Relaxed crystal structures

MoHg7As6P7 (R3), relaxed in r2SCAN+rVV10:
{"group": "R3", "cell": {"a": 9.092, "c": 20.812}, "sites": [["Mo", "3a", 0, 0, 0.2222], ["As", "9b", 0.2902, 0.8582, 0.1986], ["As", "9b", 0.712, 0.1458, 0.1941], ["P", "9b", 0.1762, 0.2242, 0.1453], ["P", "9b", 0.6207, 0.5304, 0.1316], ["P", "3a", 0, 0, 0.4677], ["Hg", "9b", 0.248, 0.0815, 0.3295], ["Hg", "9b", 0.5153, 0.9066, 0.3357], ["Hg", "3a", 0, 0, 0.0071]]}

MoHg7As7P6 (R3), relaxed in r2SCAN+rVV10:
{"group": "R3", "cell": {"a": 9.098, "c": 21.022}, "sites": [["Mo", "3a", 0, 0, 0.4379], ["P", "9b", 0.2856, 0.8534, 0.4701], ["P", "9b", 0.7097, 0.1395, 0.4641], ["As", "9b", 0.2303, 0.0502, 0.5208], ["As", "9b", 0.5278, 0.9101, 0.5311], ["As", "3a", 0, 0, 0.1917], ["Hg", "9b", 0.2146, -0.0029, 0.333], ["Hg", "9b", 0.5012, 0.9085, 0.3311], ["Hg", "3a", 0, 0, -0.0005]]}

MoHg7As7P6 (R3), relaxed in r2SCAN:
{"group": "R3", "cell": {"a": 9.19, "c": 22.267}, "sites": [["Mo", "3a", 0, 0, 0.4409], ["P", "9b", 0.2889, 0.8552, 0.4697], ["P", "9b", 0.708, 0.1397, 0.4642], ["As", "9b", 0.234, 0.0519, 0.517], ["As", "9b", 0.5292, 0.9084, 0.5267], ["As", "3a", 0, 0, 0.1885], ["Hg", "9b", 0.1211, -0.1202, 0.3426], ["Hg", "9b", 0.4688, 0.9352, 0.3254], ["Hg", "3a", 0, 0, -0.0024]]}

WHg7As7P6 (R3), relaxed in r2SCAN+rVV10:
{"group": "R3", "cell": {"a": 9.159, "c": 20.71}, "sites": [["W", "3a", 0, 0, 0.4378], ["P", "9b", 0.2878, 0.8513, 0.4727], ["P", "9b", 0.7066, 0.1388, 0.4633], ["As", "9b", 0.2319, 0.0523, 0.519], ["As", "9b", 0.5305, 0.9123, 0.534], ["As", "3a", 0, 0, 0.1917], ["Hg", "9b", 0.1848, -0.046, 0.3351], ["Hg", "9b", 0.492, 0.9151, 0.3312], ["Hg", "3a", 0, 0, -0.0013]]}

MoHg6As7P7 (R3), relaxed in r2SCAN+rVV10:
{"group": "R3", "cell": {"a": 8.985, "c": 21.492}, "sites": [["Mo", "3a", 0, 0, 0.0672], ["Hg", "9b", 0.2789, 1.0175, 0.0012], ["Hg", "9b", 0.5893, -0.0249, 0.0025], ["As", "3a", 0, 0, 0.2297], ["As", "9b", 0.2896, 0.853, 0.1875], ["As", "9b", 0.7176, 0.1469, 0.1943], ["P", "9b", 0.157, 0.1951, 0.1453], ["P", "9b", 0.6172, 0.5183, 0.132], ["P", "3a", 0, 0, 0.4545]]}

MoHg7As6P6O (P1), relaxed in r2SCAN+rVV10:
{"group": "P1", "cell": {"a": 9.045, "b": 8.254, "c": 9.334, "alpha": 58.21, "beta": 58.73, "gamma": 64.19}, "sites": [["Mo", "1a", 0.2497, 0.5494, 0.4354], ["O", "1a", 0.8294, 0.2756, 0.4399], ["As", "1a", 0.4925, 0.7279, 0.3416], ["As", "1a", 0.3209, 0.4555, 0.7115], ["As", "1a", 0.0336, 0.8977, 0.6564], ["As", "1a", 0.6132, 0.0943, 0.8617], ["As", "1a", 0.9177, 0.665, 0.0846], ["As", "1a", 0.212, 0.2031, 0.1611], ["P", "1a", 0.7784, 0.0549, 0.5794], ["P", "1a", 0.6559, 0.7557, 0.0379], ["P", "1a", 0.0374, 0.5669, 0.7264], ["P", "1a", 0.2027, 0.88, 0.37], ["P", "1a", 0.316, 0.1262, 0.911], ["P", "1a", 0.9033, 0.3393, 0.2113], ["Hg", "1a", 0.5385, 0.2524, 0.3411], ["Hg", "1a", 0.3507, 0.6279, 0.0658], ["Hg", "1a", 0.1155, 0.2196, 0.6038], ["Hg", "1a", 0.9551, 0.6528, 0.3606], ["Hg", "1a", 0.4193, 0.8506, 0.6717], ["Hg", "1a", 0.7045, 0.4998, 0.7757], ["Hg", "1a", -0.1586, 0.1049, 0.0579]]}

TcHg7GeAs6P6 (R3), relaxed in r2SCAN+rVV10:
{"group": "R3", "cell": {"a": 9.102, "c": 20.605}, "sites": [["Tc", "3a", 0, 0, 0.4406], ["P", "9b", 0.2876, 0.852, 0.4715], ["P", "9b", 0.7136, 0.1337, 0.4615], ["As", "9b", 0.2288, 0.048, 0.5213], ["As", "9b", 0.5317, 0.9137, 0.5329], ["Ge", "3a", 0, 0, 0.1912], ["Hg", "9b", 0.2007, -0.0163, 0.3332], ["Hg", "9b", 0.4966, 0.9112, 0.3325], ["Hg", "3a", 0, 0, -0.0005]]}
